Relaxed surfaces of SnCa3Se4 (R-3m)

Miller indices refer to the conventional cell with roughly a = 4.2 Å, c = 41.3 Å. A slab's termination, or an adsorbate's site, needn't be the most stable one. Unless it was free, the lattice is the bulk crystal's, which may come from another functional.

A (0001) slab (3 Ca, 4 Se and 1 Sn atoms), relaxed in r2SCAN with the first 4 atoms held:
8
Lattice="4.2138 0 0 -2.1069 3.6493 0 0 0 27.0697" pbc="T T F"
Se 0 2.433 10.92
Ca 0 0 12.628
Se 2.107 1.216 14.336
Ca 0 2.433 16.044
Se 0 0 7.422
Ca 2.107 1.216 9.095
Se 0 0 17.928
Sn 2.107 1.216 19.365

A (0001) slab (3 Ca, 4 Se and 1 Sn atoms), relaxed in r2SCAN with the first 4 atoms held:
8
Lattice="4.2138 0 0 -2.1069 3.6493 0 0 0 27.0697" pbc="T T F"
Se 0 2.433 10.92
Ca 0 0 12.628
Se 2.107 1.216 14.336
Ca 0 2.433 16.044
Se 0 0 7.464
Ca 2.107 1.216 9.106
Se 0 0 17.896
Sn 2.107 1.216 19.638

A (01-18) slab (12 Ca, 16 Se and 4 Sn atoms), relaxed in r2SCAN:
32
Lattice="4.2138 0 0 0 16.9373 0 0 0 24.0724" pbc="T T F"
Se 0 0.029 7.527
Se 0 4.19 7.529
Ca 2.107 2.11 7.597
Sn 2.107 6.587 7.621
Se 0 8.701 7.554
Se 0 12.84 7.561
Ca 2.107 10.787 7.694
Ca 2.107 14.921 7.698
Sn 0 4.196 10.292
Se 2.107 2.136 10.447
Se 2.107 6.572 10.385
Ca 0 0.083 10.533
Ca 0 8.649 10.477
Ca 0 12.839 10.545
Se 2.107 10.751 10.574
Se 2.107 14.942 10.614
Ca 2.107 6.534 13.539
Se 0 8.613 13.458
Ca 2.107 10.716 13.527
Se 0 12.803 13.498
Se 0 4.481 13.625
Ca 2.107 14.906 13.595
Se 0 0.045 13.687
Sn 2.107 2.422 13.78
Ca 0 8.634 16.374
Ca 0 12.767 16.379
Sn 0 0.03 16.451
Se 2.107 2.428 16.543
Ca 0 4.508 16.475
Se 2.107 6.589 16.545
Se 2.107 10.714 16.512
Se 2.107 14.853 16.518

A (0 1 -1 11) slab (24 Ca, 32 Se and 8 Sn atoms), relaxed in r2SCAN:
64
Lattice="8.4276 0 0 2.1069 19.2669 0 0 0 25.5226" pbc="T T F"
Sn 8.425 0.613 7.592
Se 2.011 2.369 7.83
Se 6.414 2.372 7.836
Ca 4.213 4.299 8.286
Ca 8.428 4.373 8.33
Se 2.13 6.4 8.544
Se 6.298 6.405 8.536
Ca 8.43 8.374 9.047
Ca 4.212 8.382 9.054
Se 2.104 10.446 9.274
Se 6.323 10.449 9.325
Ca 4.219 12.434 9.713
Ca 8.422 12.435 9.714
Se 6.32 14.553 9.688
Se 2.108 14.42 9.86
Sn 4.365 16.676 10.06
Sn 8.278 16.679 10.059
Se 2.105 18.986 10.3
Se 6.322 18.77 10.426
Ca 2.126 1.706 10.665
Ca 6.302 1.708 10.67
Se 4.21 3.763 11.118
Se 8.432 3.781 11.164
Ca 2.105 5.83 11.474
Ca 6.323 5.827 11.47
Se 4.21 7.883 11.904
Se 8.431 7.886 11.896
Ca 2.107 9.921 12.215
Ca 6.321 9.885 12.264
Sn 2.107 14.225 12.643
Se 4.231 11.99 12.661
Se 8.41 11.991 12.663
Sn 6.32 14.171 12.879
Se 4.196 16.406 12.861
Se 8.446 16.406 12.86
Ca 2.107 18.511 13.259
Ca 6.321 18.476 13.308
Se 2.11 1.246 13.619
Se 6.317 1.244 13.626
Ca 4.216 3.3 14.048
Ca 8.425 3.303 14.053
Se 6.316 5.348 14.358
Se 2.11 5.366 14.405
Ca 4.195 7.424 14.858
Ca 8.446 7.421 14.853
Se 2.105 9.626 15.096
Se 6.322 9.411 15.223
Sn 4.063 11.72 15.463
Sn 8.578 11.717 15.464
Se 6.32 13.976 15.663
Se 2.108 13.843 15.835
Ca 4.209 15.962 15.81
Ca 8.433 15.961 15.809
Se 2.105 17.947 16.197
Se 6.323 17.95 16.249
Ca 2.109 0.747 16.469
Ca 6.319 0.755 16.476
Se 4.191 2.73 16.978
Se 8.45 2.725 16.987
Ca 2.108 4.83 17.237
Ca 6.32 4.756 17.192
Se 4.309 6.76 17.693
Se 8.334 6.757 17.686
Sn 6.323 8.516 17.931

A (01-15) slab (24 Ca, 32 Se and 8 Sn atoms), relaxed in r2SCAN:
64
Lattice="8.4276 0 0 2.1069 15.1381 0 0 0 28.3871" pbc="T T F"
Sn 2.107 14.623 7.578
Se 4.121 12.869 7.932
Se 8.522 12.867 7.933
Ca 6.32 10.876 8.401
Ca 2.108 10.842 8.508
Se 4.232 8.826 8.738
Se 8.409 8.829 8.737
Ca 2.101 6.844 9.307
Ca 6.326 6.84 9.315
Se 4.213 4.793 9.574
Se 8.429 4.778 9.583
Ca 2.138 2.806 10.095
Ca 6.29 2.805 10.093
Se 8.428 0.719 10.154
Se 4.213 0.725 10.391
Sn 4.314 13.669 10.702
Sn 8.33 13.666 10.702
Se 6.321 11.559 11.165
Se 2.106 11.515 11.301
Ca 4.213 9.47 11.68
Ca 8.428 9.471 11.681
Se 2.108 7.416 12.139
Se 6.319 7.425 12.151
Ca 4.214 5.365 12.52
Ca 8.428 5.367 12.517
Se 2.093 3.302 12.95
Se 6.335 3.3 12.944
Ca 4.215 1.215 13.316
Ca 8.427 1.205 13.333
Se 4.206 14.357 13.824
Se 8.436 14.357 13.824
Sn 2.107 12.169 14.123
Sn 6.32 12.243 14.264
Se 4.221 10.055 14.563
Se 8.42 10.055 14.563
Ca 2.106 8.059 15.071
Ca 6.321 8.068 15.054
Se 4.228 5.971 15.438
Se 8.413 5.974 15.443
Ca 2.107 3.909 15.868
Ca 6.321 3.907 15.87
Se 8.429 1.848 16.236
Se 4.213 1.857 16.248
Ca 4.214 14.941 16.708
Ca 8.427 14.941 16.707
Se 6.322 12.896 17.086
Se 2.107 12.852 17.222
Sn 4.114 10.742 17.685
Sn 8.525 10.746 17.685
Se 2.108 8.548 17.996
Se 6.32 8.555 18.233
Ca 4.183 6.467 18.292
Ca 8.459 6.468 18.294
Se 2.108 4.481 18.813
Se 6.32 4.496 18.804
Ca 4.219 2.429 19.08
Ca 8.422 2.433 19.072
Se 2.088 0.447 19.649
Se 6.339 0.445 19.65
Ca 6.319 13.57 19.879
Ca 2.108 13.535 19.986
Se 4.307 11.543 20.455
Se 8.333 11.544 20.454
Sn 6.321 9.789 20.809
